Relaxed structures: Fm-3m La(100) on Pa-3 PtAs2(100)

5 cells of La(100) on 2 of PtAs2(100), with [031] along [011]; the film is strained by +2.1% and +2.1% in the plane and −4.6% along its normal. The learned potential PET-MAD placed the film on the substrate, for up to three pairs of terminations. DFT then relaxed up to 6 Å on each side of the interface, with the rest of the substrate held and the rest of the film rigid, and the same atoms of each slab alone.

The interface (As64La25Pt32), relaxed in r2SCAN+rVV10:
121
Lattice="5.9958 5.9958 0 -5.9958 5.9958 0 0 0 48" pbc="T T F"
As -2.232 3.82 6.95
As 3.763 3.82 6.95
As -0.77 0.824 6.951
As -0.77 6.82 6.951
Pt -0.061 3.022 7.73
Pt -2.938 6.016 7.731
Pt 3.057 6.016 7.731
Pt -0.061 9.018 7.73
As 2.292 2.333 8.188
As -5.292 5.333 8.187
As 0.703 5.333 8.187
As 2.292 8.329 8.188
As -0.705 2.29 9.941
As -2.296 5.289 9.946
As 3.699 5.289 9.946
As -0.705 8.286 9.941
Pt 2.99 2.991 10.592
Pt -5.99 5.99 10.593
Pt 0.006 5.99 10.593
Pt 2.99 8.987 10.592
As 0.707 3.704 11.28
As -3.709 6.702 11.282
As 2.287 6.702 11.282
As 0.707 9.699 11.28
As -0.697 0.697 12.892
As -2.301 3.695 12.892
As 3.695 3.695 12.892
As -0.697 6.693 12.892
Pt 0 2.998 13.589
Pt -2.998 5.996 13.589
Pt 2.998 5.996 13.589
Pt 0 8.994 13.589
As 2.301 2.301 14.287
As -5.299 5.299 14.287
As 0.697 5.299 14.287
As 2.301 8.296 14.287
As -0.697 2.301 15.89
As -2.301 5.299 15.89
As 3.695 5.299 15.89
As -0.697 8.296 15.89
Pt 0 0 16.587
Pt -2.998 2.998 16.587
Pt 2.998 2.998 16.587
Pt 0 5.996 16.587
As 0.697 3.695 17.284
As -3.695 6.693 17.284
As 2.301 6.693 17.284
As 0.697 9.691 17.284
As -0.697 0.697 18.888
As -2.301 3.695 18.888
As 3.695 3.695 18.888
As -0.697 6.693 18.888
Pt 0 2.998 19.585
Pt -2.998 5.996 19.585
Pt 2.998 5.996 19.585
Pt 0 8.994 19.585
As 2.301 2.301 20.282
As -5.299 5.299 20.282
As 0.697 5.299 20.282
As 2.301 8.296 20.282
As -0.697 2.301 21.886
As -2.301 5.299 21.886
As 3.695 5.299 21.886
As -0.697 8.296 21.886
Pt 0 0 22.583
Pt -2.998 2.998 22.583
Pt 2.998 2.998 22.583
Pt 0 5.996 22.583
As 0.697 3.695 23.28
As -3.695 6.693 23.28
As 2.301 6.693 23.28
As 0.697 9.691 23.28
As -2.322 3.71 24.884
As 3.672 3.712 24.889
As -0.685 6.7 24.887
As 5.298 6.688 24.874
Pt -0.016 3.008 25.54
Pt -3.001 6.016 25.556
Pt 2.989 6.016 25.59
Pt -0.01 9.008 25.558
As -5.285 5.294 26.229
As 2.278 2.313 26.262
As 0.692 5.308 26.28
As 2.285 8.318 26.283
As -0.751 2.33 27.849
As -2.36 5.395 27.936
As -0.679 8.39 27.932
As 3.688 5.352 27.975
Pt 0.012 0.055 28.548
Pt 2.969 3.084 28.604
Pt -0.051 6.064 28.636
Pt -2.997 3.052 28.651
As 0.623 3.739 29.205
As 2.25 6.804 29.323
As -3.742 6.846 29.437
As 0.749 9.849 29.416
La -0.78 1.237 30.933
La -1.887 4.865 30.948
La -1.342 8.271 30.935
La 1.908 4.695 31.549
La 1.943 8.374 31.916
La 0.772 10.494 33.84
La -3.752 7.745 33.906
La -1.299 2.875 34.128
La -0.144 6.56 34.174
La 3.39 5.402 34.358
La -0.163 0.706 36.6
La 1.036 4.303 36.6
La -2.561 5.503 36.6
La 2.235 7.901 36.6
La -1.362 9.1 36.6
La -1.361 3.087 39.208
La 3.436 5.485 39.208
La -0.162 6.684 39.208
La -3.759 7.883 39.208
La 1.037 10.282 39.208
La -0.169 0.679 41.516
La 1.03 4.277 41.516
La -2.567 5.476 41.516
La 2.229 7.874 41.516
La -1.368 9.073 41.516

The strained slab of Fm-3m La(100) alone (La25), relaxed in r2SCAN+rVV10:
25
Lattice="5.9958 5.9958 0 -5.9958 5.9958 0 0 0 23.04" pbc="T T F"
La -0.145 0.473 6.594
La 1.054 4.069 6.594
La -2.543 5.269 6.594
La 2.254 7.667 6.594
La -1.343 8.867 6.594
La -1.335 2.866 9.006
La 3.468 5.264 9.006
La -0.136 6.463 9.003
La -3.732 7.671 9.005
La 1.069 10.062 9.005
La -0.143 0.471 11.555
La 1.056 4.069 11.555
La -2.542 5.268 11.555
La 2.255 7.666 11.555
La -1.342 8.866 11.555
La -1.341 2.852 14.162
La 3.455 5.25 14.162
La -0.142 6.45 14.162
La -3.739 7.649 14.162
La 1.057 10.047 14.162
La -0.149 0.445 16.47
La 1.05 4.042 16.47
La -2.547 5.241 16.47
La 2.249 7.64 16.47
La -1.348 8.839 16.47
